Relaxed crystal structures

Fe2BeSi (P4/nmm), relaxed in r2SCAN:
{"group": "P4/nmm", "origin": 2, "cell": {"a": 3.774, "c": 5.596}, "sites": [["Fe", "2a", 0.75, 0.25, 0], ["Fe", "2b", 0.75, 0.25, 0.5], ["Be", "2c", 0.25, 0.25, 0.2208], ["Si", "2c", 0.25, 0.25, 0.7782]]}

Co2AlB (Fm-3m), relaxed in r2SCAN:
{"group": "Fm-3m", "cell": {"a": 5.307}, "sites": [["B", "4a", 0, 0, 0], ["Al", "4b", 0.5, 0.5, 0.5], ["Co", "8c", 0.25, 0.25, 0.25]]}

VCr2Si (Fm-3m), relaxed in r2SCAN:
{"group": "Fm-3m", "cell": {"a": 5.827}, "sites": [["Si", "4a", 0, 0, 0], ["V", "4b", 0.5, 0.5, 0.5], ["Cr", "8c", 0.25, 0.25, 0.25]]}
